Relaxed structures: P-4m2 AlInAs2(100) [zincblende (110)] on R-3m Ba3As2O8(0001)

5 cells of AlInAs2(100) on 4 of Ba3As2O8(0001), with [001] along [1-210]; the film is strained by −2.5% and −3.7% in the plane and +2.2% along its normal. The learned potential PET-MAD placed the film on the substrate, for up to three pairs of terminations. DFT then relaxed up to 6 Å on each side of the interface, with the rest of the substrate held and the rest of the film rigid, and the same atoms of each slab alone.

The interface (30 Al, 84 As, 36 Ba, 30 In and 96 O atoms), relaxed in r2SCAN+rVV10:
276
Lattice="5.7519 0 0 0 19.9251 0 0 0 60.48" pbc="T T F"
Ba 2.88 4.979 7.211
Ba 0.004 9.96 7.211
Ba 2.88 14.941 7.211
Ba 0.004 19.923 7.211
O 2.861 0.076 7.639
O 4.256 2.444 7.646
O 1.511 2.469 7.649
O 5.737 5.057 7.639
O 1.38 7.425 7.646
O 4.387 7.45 7.649
O 2.861 10.039 7.639
O 1.511 12.431 7.649
O 4.256 12.406 7.646
O 5.737 15.02 7.639
O 1.38 17.388 7.646
O 4.387 17.413 7.649
As 2.876 1.66 8.239
As 0.001 6.641 8.239
As 2.876 11.622 8.239
As 0.001 16.603 8.239
Ba 0.002 3.325 9.726
O 2.876 4.978 9.668
Ba 2.877 8.307 9.726
O 0 9.959 9.668
Ba 0.002 13.288 9.726
O 2.876 14.941 9.668
Ba 2.877 18.269 9.726
O 0 19.922 9.668
O 2.876 1.651 9.935
O 0 6.632 9.935
O 2.876 11.613 9.935
O 0 16.595 9.935
As 0 0 11.36
As 2.876 4.981 11.36
As 0 9.963 11.36
As 2.876 14.944 11.36
O 0 1.603 11.916
O 1.488 4.18 11.916
O 4.264 4.18 11.916
O 2.876 6.584 11.916
O 1.388 9.161 11.916
O 4.364 9.161 11.916
O 0 11.566 11.916
O 1.488 14.142 11.916
O 4.264 14.142 11.916
O 2.876 16.547 11.916
O 1.388 19.124 11.916
O 4.364 19.124 11.916
Ba 2.876 1.66 12.485
Ba 0 6.642 12.485
Ba 2.876 11.623 12.485
Ba 0 16.604 12.485
Ba 0 3.321 14.131
Ba 2.876 8.302 14.131
Ba 0 13.283 14.131
Ba 2.876 18.265 14.131
O 1.388 0.801 14.7
O 4.364 0.801 14.7
O 2.876 3.378 14.7
O 1.488 5.783 14.7
O 4.264 5.783 14.7
O 0 8.36 14.7
O 1.388 10.764 14.7
O 4.364 10.764 14.7
O 2.876 13.341 14.7
O 1.488 15.745 14.7
O 4.264 15.745 14.7
O 0 18.322 14.7
As 0 0 15.279
As 2.876 4.981 15.279
As 0 9.963 15.279
As 2.876 14.944 15.279
O 0 3.321 16.71
O 2.876 8.302 16.71
O 0 13.283 16.71
O 2.876 18.265 16.71
Ba 2.876 1.66 16.842
Ba 0 6.642 16.842
Ba 2.876 11.623 16.842
Ba 0 16.604 16.842
O 0 0 16.974
O 2.876 4.981 16.974
O 0 9.963 16.974
O 2.876 14.944 16.974
As 0 3.321 18.404
As 2.876 8.302 18.404
As 0 13.283 18.404
As 2.876 18.265 18.404
O 1.388 2.519 18.984
O 4.364 2.519 18.984
O 0 4.924 18.984
O 1.488 7.501 18.984
O 4.264 7.501 18.984
O 2.876 9.905 18.984
O 1.388 12.482 18.984
O 4.364 12.482 18.984
O 0 14.886 18.984
O 1.488 17.463 18.984
O 4.264 17.463 18.984
O 2.876 19.868 18.984
Ba 0 0 19.552
Ba 2.876 4.981 19.552
Ba 0 9.963 19.552
Ba 2.876 14.944 19.552
Ba 2.876 1.66 21.199
Ba 0 6.642 21.199
Ba 2.876 11.623 21.199
Ba 0 16.604 21.199
O 2.852 6.699 21.738
O 4.242 9.102 21.743
O 0.02 11.688 21.745
O 0.028 1.721 21.766
O 1.409 4.117 21.777
O 4.391 4.111 21.764
O 1.467 9.106 21.761
O 1.401 14.087 21.768
O 4.379 14.081 21.768
O 2.854 16.667 21.751
O 1.472 19.068 21.763
O 4.244 19.066 21.751
As 0.022 3.318 22.333
As 2.857 8.298 22.292
As 0.015 13.282 22.317
As 2.86 18.266 22.305
O 3.014 1.723 23.79
O 5.608 6.551 23.758
O 3.023 11.56 23.806
O 5.624 16.558 23.78
Ba 5.695 0.02 23.953
O 0.03 3.304 24.024
Ba 2.945 4.964 23.954
O 2.856 8.279 23.978
Ba 5.682 10.005 23.957
O 0.034 13.251 24.006
Ba 2.913 14.963 23.959
O 2.857 18.265 23.994
As 5.728 6.621 25.446
As 2.917 1.674 25.481
As 2.882 11.622 25.495
As 5.716 16.6 25.473
O 1.503 0.89 25.978
O 1.379 5.841 25.981
O 0.007 8.226 25.977
O 1.454 10.882 26.013
O 2.904 13.224 26.041
O 1.359 15.804 26.008
O 0 18.197 26.029
O 4.247 0.845 26.122
O 2.913 3.24 26.133
O 4.387 5.851 26.144
O 4.363 15.824 26.141
O 4.192 10.806 26.21
Ba 2.849 8.275 26.408
Ba 2.818 18.285 26.447
Ba 0.067 3.325 26.503
Ba 0.009 13.297 26.479
As 1.602 0.776 29.411
As 1.635 4.822 29.447
As 1.628 8.768 29.521
As 1.705 12.781 29.476
As 1.61 16.802 29.474
In 3.05 2.783 30
In 3.161 10.76 29.954
In 3.117 14.827 29.994
In 3.117 6.77 30.113
In 3.062 18.774 30.225
Al 0.635 0.836 31.687
As 4.973 2.809 31.73
Al 0.642 4.782 31.699
As 5.014 10.791 31.749
Al 0.669 12.775 31.703
As 5.008 14.76 31.747
Al 0.637 16.752 31.728
As 5.027 6.788 31.809
Al 0.644 8.798 31.759
As 5.022 18.758 31.844
As 1.832 0.834 33.868
In 3.496 2.807 33.89
As 1.84 4.788 33.873
In 3.476 6.781 33.91
As 1.866 8.795 33.897
In 3.5 10.794 33.883
As 1.849 12.776 33.878
In 3.499 14.761 33.886
As 1.852 16.748 33.884
In 3.46 18.762 33.933
Al 0.613 0.818 36.005
As 4.997 2.809 36.003
Al 0.613 4.803 36.005
As 4.997 6.794 36.003
Al 0.613 8.788 36.005
As 4.997 10.779 36.003
Al 0.613 12.773 36.005
As 4.997 14.764 36.003
Al 0.613 16.758 36.005
As 4.997 18.749 36.003
As 1.865 0.823 38.121
In 3.492 2.813 38.12
As 1.865 4.808 38.121
In 3.492 6.798 38.12
As 1.865 8.793 38.121
In 3.492 10.783 38.12
As 1.865 12.778 38.121
In 3.492 14.768 38.12
As 1.865 16.763 38.121
In 3.492 18.753 38.12
Al 0.613 0.818 40.237
As 4.997 2.809 40.236
Al 0.613 4.803 40.237
As 4.997 6.794 40.236
Al 0.613 8.788 40.237
As 4.997 10.779 40.236
Al 0.613 12.773 40.237
As 4.997 14.764 40.236
Al 0.613 16.758 40.237
As 4.997 18.749 40.236
As 1.865 0.823 42.354
In 3.492 2.813 42.352
As 1.865 4.808 42.354
In 3.492 6.798 42.352
As 1.865 8.793 42.354
In 3.492 10.783 42.352
As 1.865 12.778 42.354
In 3.492 14.768 42.352
As 1.865 16.763 42.354
In 3.492 18.753 42.352
Al 0.613 0.818 44.47
As 4.997 2.809 44.468
Al 0.613 4.803 44.47
As 4.997 6.794 44.468
Al 0.613 8.788 44.47
As 4.997 10.779 44.468
Al 0.613 12.773 44.47
As 4.997 14.764 44.468
Al 0.613 16.758 44.47
As 4.997 18.749 44.468
As 1.865 0.823 46.586
In 3.492 2.813 46.585
As 1.865 4.808 46.586
In 3.492 6.798 46.585
As 1.865 8.793 46.586
In 3.492 10.783 46.585
As 1.865 12.778 46.586
In 3.492 14.768 46.585
As 1.865 16.763 46.586
In 3.492 18.753 46.585
Al 0.59 0.824 48.664
As 4.963 2.817 48.736
Al 0.59 4.809 48.664
As 4.963 6.802 48.736
Al 0.59 8.794 48.664
As 4.963 10.787 48.736
Al 0.59 12.779 48.664
As 4.963 14.772 48.736
Al 0.59 16.764 48.664
As 4.963 18.757 48.736
As 1.886 0.821 50.743
As 1.886 4.806 50.743
As 1.886 8.791 50.743
As 1.886 12.776 50.743
As 1.886 16.761 50.743
In 3.531 2.813 50.962
In 3.531 6.798 50.962
In 3.531 10.783 50.962
In 3.531 14.768 50.962
In 3.531 18.753 50.962
Al 0.196 0.826 52.469
Al 0.196 4.811 52.469
Al 0.196 8.796 52.469
Al 0.196 12.781 52.469
Al 0.196 16.766 52.469
As 4.845 2.816 53.263
As 4.845 6.801 53.263
As 4.845 10.786 53.263
As 4.845 14.771 53.263
As 4.845 18.756 53.263

The strained slab of P-4m2 AlInAs2(100) [zincblende (110)] alone (30 Al, 60 As and 30 In atoms), relaxed in r2SCAN+rVV10:
120
Lattice="5.7519 0 0 0 19.9251 0 0 0 38.4" pbc="T T F"
As 1.62 0.814 7.296
As 1.621 4.799 7.296
As 1.621 8.784 7.297
As 1.621 12.769 7.297
As 1.621 16.755 7.296
In 3.048 2.807 7.973
In 3.048 6.793 7.973
In 3.047 10.778 7.974
In 3.048 14.763 7.973
In 3.047 18.748 7.973
Al 0.62 0.814 9.543
Al 0.621 4.799 9.543
Al 0.62 8.784 9.543
Al 0.621 12.769 9.543
Al 0.621 16.754 9.543
As 4.996 2.806 9.636
As 4.996 6.791 9.636
As 4.997 10.776 9.636
As 4.997 14.761 9.636
As 4.996 18.747 9.636
As 1.84 0.816 11.714
As 1.84 4.801 11.714
As 1.84 8.786 11.714
As 1.84 12.771 11.715
As 1.84 16.756 11.714
In 3.479 2.808 11.761
In 3.479 6.793 11.761
In 3.479 10.778 11.761
In 3.479 14.763 11.761
In 3.479 18.748 11.761
Al 0.618 0.816 13.847
As 5.003 2.807 13.845
Al 0.618 4.801 13.847
As 5.003 6.792 13.845
Al 0.618 8.786 13.847
As 5.003 10.777 13.845
Al 0.618 12.771 13.847
As 5.003 14.762 13.845
Al 0.618 16.756 13.847
As 5.003 18.747 13.845
As 1.871 0.821 15.963
In 3.498 2.811 15.961
As 1.871 4.806 15.963
In 3.498 6.796 15.961
As 1.871 8.791 15.963
In 3.498 10.781 15.961
As 1.871 12.776 15.963
In 3.498 14.766 15.961
As 1.871 16.761 15.963
In 3.498 18.751 15.961
Al 0.618 0.816 18.079
As 5.003 2.807 18.077
Al 0.618 4.801 18.079
As 5.003 6.792 18.077
Al 0.618 8.786 18.079
As 5.003 10.777 18.077
Al 0.618 12.771 18.079
As 5.003 14.762 18.077
Al 0.618 16.756 18.079
As 5.003 18.747 18.077
As 1.871 0.821 20.195
In 3.498 2.811 20.194
As 1.871 4.806 20.195
In 3.498 6.796 20.194
As 1.871 8.791 20.195
In 3.498 10.781 20.194
As 1.871 12.776 20.195
In 3.498 14.766 20.194
As 1.871 16.761 20.195
In 3.498 18.751 20.194
Al 0.618 0.816 22.311
As 5.003 2.807 22.31
Al 0.618 4.801 22.311
As 5.003 6.792 22.31
Al 0.618 8.786 22.311
As 5.003 10.777 22.31
Al 0.618 12.771 22.311
As 5.003 14.762 22.31
Al 0.618 16.756 22.311
As 5.003 18.747 22.31
As 1.871 0.821 24.428
In 3.498 2.811 24.426
As 1.871 4.806 24.428
In 3.498 6.796 24.426
As 1.871 8.791 24.428
In 3.498 10.781 24.426
As 1.871 12.776 24.428
In 3.498 14.766 24.426
As 1.871 16.761 24.428
In 3.498 18.751 24.426
Al 0.595 0.822 26.506
Al 0.595 4.807 26.506
Al 0.595 8.792 26.506
Al 0.595 12.777 26.506
Al 0.595 16.762 26.506
As 4.969 2.815 26.578
As 4.969 6.8 26.578
As 4.969 10.785 26.578
As 4.969 14.77 26.578
As 4.969 18.755 26.578
As 1.892 0.818 28.584
As 1.892 4.803 28.584
As 1.892 8.789 28.584
As 1.892 12.774 28.584
As 1.892 16.759 28.584
In 3.537 2.81 28.804
In 3.537 6.795 28.804
In 3.537 10.78 28.804
In 3.537 14.765 28.804
In 3.537 18.75 28.804
Al 0.201 0.824 30.31
Al 0.201 4.809 30.31
Al 0.201 8.794 30.31
Al 0.201 12.779 30.31
Al 0.201 16.764 30.31
As 4.851 2.814 31.104
As 4.851 6.799 31.104
As 4.851 10.784 31.104
As 4.851 14.769 31.104
As 4.851 18.754 31.104

The interface (30 Al, 84 As, 36 Ba, 30 In and 96 O atoms), relaxed in r2SCAN+rVV10:
276
Lattice="5.7519 0 0 0 19.9251 0 0 0 60.48" pbc="T T F"
Ba 2.88 4.979 7.173
Ba 0.004 9.96 7.173
Ba 2.88 14.941 7.173
Ba 0.004 19.923 7.173
O 2.861 0.076 7.601
O 4.256 2.444 7.608
O 1.511 2.469 7.611
O 5.737 5.057 7.601
O 1.38 7.425 7.608
O 4.387 7.45 7.611
O 2.861 10.039 7.601
O 1.511 12.431 7.611
O 4.256 12.406 7.608
O 5.737 15.02 7.601
O 1.38 17.388 7.608
O 4.387 17.413 7.611
As 2.876 1.66 8.201
As 0.001 6.641 8.201
As 2.876 11.622 8.201
As 0.001 16.603 8.201
O 2.876 4.978 9.63
O 0 9.959 9.63
O 2.876 14.941 9.63
O 0 19.922 9.63
Ba 0.002 3.325 9.688
Ba 2.877 8.307 9.688
Ba 0.002 13.288 9.688
Ba 2.877 18.269 9.688
O 2.876 1.651 9.897
O 0 6.632 9.897
O 2.876 11.613 9.897
O 0 16.595 9.897
As 0 0 11.322
As 2.876 4.981 11.322
As 0 9.963 11.322
As 2.876 14.944 11.322
O 0 1.603 11.879
O 1.488 4.18 11.879
O 4.264 4.18 11.879
O 2.876 6.584 11.879
O 1.388 9.161 11.879
O 4.364 9.161 11.879
O 0 11.566 11.879
O 1.488 14.142 11.879
O 4.264 14.142 11.879
O 2.876 16.547 11.879
O 1.388 19.124 11.879
O 4.364 19.124 11.879
Ba 2.876 1.66 12.447
Ba 0 6.642 12.447
Ba 2.876 11.623 12.447
Ba 0 16.604 12.447
Ba 0 3.321 14.094
Ba 2.876 8.302 14.094
Ba 0 13.283 14.094
Ba 2.876 18.265 14.094
O 1.388 0.801 14.662
O 4.364 0.801 14.662
O 2.876 3.378 14.662
O 1.488 5.783 14.662
O 4.264 5.783 14.662
O 0 8.36 14.662
O 1.388 10.764 14.662
O 4.364 10.764 14.662
O 2.876 13.341 14.662
O 1.488 15.745 14.662
O 4.264 15.745 14.662
O 0 18.322 14.662
As 0 0 15.242
As 2.876 4.981 15.242
As 0 9.963 15.242
As 2.876 14.944 15.242
O 0 3.321 16.672
O 2.876 8.302 16.672
O 0 13.283 16.672
O 2.876 18.265 16.672
Ba 2.876 1.66 16.804
Ba 0 6.642 16.804
Ba 2.876 11.623 16.804
Ba 0 16.604 16.804
O 0 0 16.936
O 2.876 4.981 16.936
O 0 9.963 16.936
O 2.876 14.944 16.936
As 0 3.321 18.367
As 2.876 8.302 18.367
As 0 13.283 18.367
As 2.876 18.265 18.367
O 1.388 2.519 18.946
O 4.364 2.519 18.946
O 0 4.924 18.946
O 1.488 7.501 18.946
O 4.264 7.501 18.946
O 2.876 9.905 18.946
O 1.388 12.482 18.946
O 4.364 12.482 18.946
O 0 14.886 18.946
O 1.488 17.463 18.946
O 4.264 17.463 18.946
O 2.876 19.868 18.946
Ba 0 0 19.515
Ba 2.876 4.981 19.515
Ba 0 9.963 19.515
Ba 2.876 14.944 19.515
Ba 2.876 1.66 21.161
Ba 0 6.642 21.161
Ba 2.876 11.623 21.161
Ba 0 16.604 21.161
O 5.735 1.719 21.719
O 1.37 4.12 21.725
O 4.35 4.12 21.721
O 2.883 6.704 21.713
O 1.497 9.1 21.725
O 4.268 9.102 21.736
O 5.74 11.685 21.71
O 1.379 14.086 21.713
O 4.358 14.089 21.719
O 2.9 16.668 21.728
O 1.512 19.058 21.726
O 4.28 19.064 21.745
As 5.736 3.319 22.273
As 2.881 8.3 22.283
As 5.744 13.284 22.262
As 2.894 18.264 22.297
O 2.752 1.61 23.727
O 0.043 6.623 23.749
O 2.803 11.557 23.735
O 0.096 16.654 23.754
Ba 2.844 5.009 23.92
Ba 0.026 9.969 23.921
Ba 2.85 14.974 23.915
Ba 0.066 19.911 23.919
O 5.717 3.314 23.962
O 2.876 8.272 23.973
O 5.742 13.282 23.95
O 2.89 18.248 23.989
As 2.858 1.646 25.416
As 5.743 6.642 25.443
As 2.865 11.615 25.428
As 0.034 16.621 25.448
O 4.262 0.863 25.95
O 2.881 3.24 25.981
O 4.348 5.873 26.009
O 0.005 8.233 26.024
O 4.257 10.839 25.998
O 2.871 13.218 25.968
O 4.394 15.817 25.977
O 1.517 0.856 26.088
O 1.341 5.837 26.079
O 1.506 10.835 26.079
O 1.387 15.815 26.07
O 0.016 18.194 26.081
Ba 5.73 3.302 26.404
Ba 2.859 8.303 26.443
Ba 5.746 13.295 26.392
Ba 2.932 18.273 26.472
As 4.609 0.557 29.419
As 4.615 16.491 29.434
As 4.572 4.515 29.513
As 4.693 8.51 29.457
As 4.568 12.513 29.546
Al 0.007 6.487 30.229
Al 0.005 10.53 30.234
Al 5.72 18.492 30.229
Al 5.694 2.523 30.327
Al 5.7 14.517 30.309
In 3.325 0.538 31.751
In 3.288 4.519 31.82
In 3.349 8.511 31.751
In 3.275 12.511 31.842
In 3.324 16.506 31.758
As 1.665 2.514 32.017
As 1.678 6.535 31.982
As 1.676 10.487 31.985
As 1.662 14.526 32.011
As 1.661 18.485 31.969
As 4.728 0.54 33.997
As 4.748 4.532 34.012
As 4.734 8.514 34.001
As 4.753 12.503 34.017
As 4.729 16.499 33.999
Al 0.363 2.526 34.092
Al 0.377 6.53 34.074
Al 0.375 10.499 34.076
Al 0.364 14.512 34.09
Al 0.377 18.483 34.074
In 3.269 0.547 36.163
As 1.642 2.541 36.164
In 3.269 4.532 36.163
As 1.642 6.527 36.164
In 3.269 8.517 36.163
As 1.642 10.512 36.164
In 3.269 12.502 36.163
As 1.642 14.497 36.164
In 3.269 16.487 36.163
As 1.642 18.482 36.164
As 4.774 0.543 38.279
Al 0.389 2.537 38.281
As 4.774 4.528 38.279
Al 0.389 6.522 38.281
As 4.774 8.513 38.279
Al 0.389 10.507 38.281
As 4.774 12.498 38.279
Al 0.389 14.492 38.281
As 4.774 16.483 38.279
Al 0.389 18.477 38.281
In 3.269 0.547 40.395
As 1.642 2.541 40.397
In 3.269 4.532 40.395
As 1.642 6.527 40.397
In 3.269 8.517 40.395
As 1.642 10.512 40.397
In 3.269 12.502 40.395
As 1.642 14.497 40.397
In 3.269 16.487 40.395
As 1.642 18.482 40.397
As 4.774 0.543 42.511
Al 0.389 2.537 42.513
As 4.774 4.528 42.511
Al 0.389 6.522 42.513
As 4.774 8.513 42.511
Al 0.389 10.507 42.513
As 4.774 12.498 42.511
Al 0.389 14.492 42.513
As 4.774 16.483 42.511
Al 0.389 18.477 42.513
In 3.269 0.547 44.628
As 1.642 2.541 44.629
In 3.269 4.532 44.628
As 1.642 6.527 44.629
In 3.269 8.517 44.628
As 1.642 10.512 44.629
In 3.269 12.502 44.628
As 1.642 14.497 44.629
In 3.269 16.487 44.628
As 1.642 18.482 44.629
As 4.774 0.543 46.744
Al 0.389 2.537 46.746
As 4.774 4.528 46.744
Al 0.389 6.522 46.746
As 4.774 8.513 46.744
Al 0.389 10.507 46.746
As 4.774 12.498 46.744
Al 0.389 14.492 46.746
As 4.774 16.483 46.744
Al 0.389 18.477 46.746
In 3.25 0.544 48.828
In 3.25 4.529 48.828
In 3.25 8.514 48.828
In 3.25 12.499 48.828
In 3.25 16.484 48.828
As 1.612 2.537 48.878
As 1.612 6.522 48.878
As 1.612 10.507 48.878
As 1.612 14.492 48.878
As 1.612 18.477 48.878
As 4.767 0.542 50.952
Al 0.391 2.535 51.049
As 4.767 4.527 50.952
Al 0.391 6.52 51.049
As 4.767 8.512 50.952
Al 0.391 10.505 51.049
As 4.767 12.497 50.952
Al 0.391 14.49 51.049
As 4.767 16.482 50.952
Al 0.391 18.475 51.049
In 2.818 0.543 52.615
In 2.818 4.528 52.615
In 2.818 8.513 52.615
In 2.818 12.498 52.615
In 2.818 16.483 52.615
As 1.391 2.535 53.295
As 1.391 6.52 53.295
As 1.391 10.505 53.295
As 1.391 14.49 53.295
As 1.391 18.475 53.295

The strained slab of P-4m2 AlInAs2(100) [zincblende (110)] alone (30 Al, 60 As and 30 In atoms), relaxed in r2SCAN+rVV10:
120
Lattice="5.7519 0 0 0 19.9251 0 0 0 38.4" pbc="T T F"
As 4.612 0.548 7.285
As 4.612 4.533 7.285
As 4.612 8.517 7.285
As 4.613 12.501 7.286
As 4.613 16.488 7.286
Al 5.717 2.54 8.089
Al 5.717 6.525 8.089
Al 5.716 10.508 8.089
Al 5.716 14.495 8.09
Al 5.716 18.481 8.089
In 3.303 0.547 9.589
In 3.303 4.532 9.589
In 3.303 8.516 9.589
In 3.303 12.501 9.589
In 3.303 16.487 9.589
As 1.662 2.539 9.811
As 1.662 6.524 9.811
As 1.663 10.508 9.811
As 1.663 14.494 9.811
As 1.663 18.479 9.811
As 4.731 0.547 11.812
As 4.731 4.532 11.812
As 4.731 8.517 11.812
As 4.731 12.502 11.812
As 4.731 16.487 11.812
Al 0.363 2.54 11.895
Al 0.363 6.525 11.895
Al 0.363 10.509 11.895
Al 0.363 14.495 11.895
Al 0.363 18.48 11.895
In 3.263 0.545 13.973
As 1.636 2.54 13.974
In 3.263 4.53 13.973
As 1.636 6.525 13.974
In 3.263 8.515 13.973
As 1.636 10.51 13.974
In 3.263 12.5 13.973
As 1.636 14.495 13.974
In 3.263 16.485 13.973
As 1.636 18.48 13.974
As 4.768 0.541 16.088
Al 0.384 2.535 16.09
As 4.768 4.526 16.088
Al 0.384 6.52 16.09
As 4.768 8.511 16.088
Al 0.384 10.505 16.09
As 4.768 12.496 16.088
Al 0.384 14.49 16.09
As 4.768 16.481 16.088
Al 0.384 18.475 16.09
In 3.263 0.545 18.205
As 1.636 2.54 18.206
In 3.263 4.53 18.205
As 1.636 6.525 18.206
In 3.263 8.515 18.205
As 1.636 10.51 18.206
In 3.263 12.5 18.205
As 1.636 14.495 18.206
In 3.263 16.485 18.205
As 1.636 18.48 18.206
As 4.768 0.541 20.321
Al 0.384 2.535 20.323
As 4.768 4.526 20.321
Al 0.384 6.52 20.323
As 4.768 8.511 20.321
Al 0.384 10.505 20.323
As 4.768 12.496 20.321
Al 0.384 14.49 20.323
As 4.768 16.481 20.321
Al 0.384 18.475 20.323
In 3.263 0.545 22.438
As 1.636 2.54 22.439
In 3.263 4.53 22.438
As 1.636 6.525 22.439
In 3.263 8.515 22.438
As 1.636 10.51 22.439
In 3.263 12.5 22.438
As 1.636 14.495 22.439
In 3.263 16.485 22.438
As 1.636 18.48 22.439
As 4.768 0.541 24.553
Al 0.384 2.535 24.555
As 4.768 4.526 24.553
Al 0.384 6.52 24.555
As 4.768 8.511 24.553
Al 0.384 10.505 24.555
As 4.768 12.496 24.553
Al 0.384 14.49 24.555
As 4.768 16.481 24.553
Al 0.384 18.475 24.555
In 3.245 0.542 26.637
In 3.245 4.527 26.637
In 3.245 8.512 26.637
In 3.245 12.497 26.637
In 3.245 16.482 26.637
As 1.606 2.535 26.688
As 1.606 6.52 26.688
As 1.606 10.505 26.688
As 1.606 14.49 26.688
As 1.606 18.475 26.688
As 4.762 0.54 28.762
As 4.762 4.526 28.762
As 4.762 8.511 28.762
As 4.762 12.496 28.762
As 4.762 16.481 28.762
Al 0.386 2.533 28.858
Al 0.386 6.518 28.858
Al 0.386 10.503 28.858
Al 0.386 14.488 28.858
Al 0.386 18.473 28.858
In 2.813 0.542 30.425
In 2.813 4.527 30.425
In 2.813 8.512 30.425
In 2.813 12.497 30.425
In 2.813 16.482 30.425
As 1.386 2.534 31.105
As 1.386 6.518 31.105
As 1.386 10.504 31.105
As 1.386 14.489 31.105
As 1.386 18.474 31.105
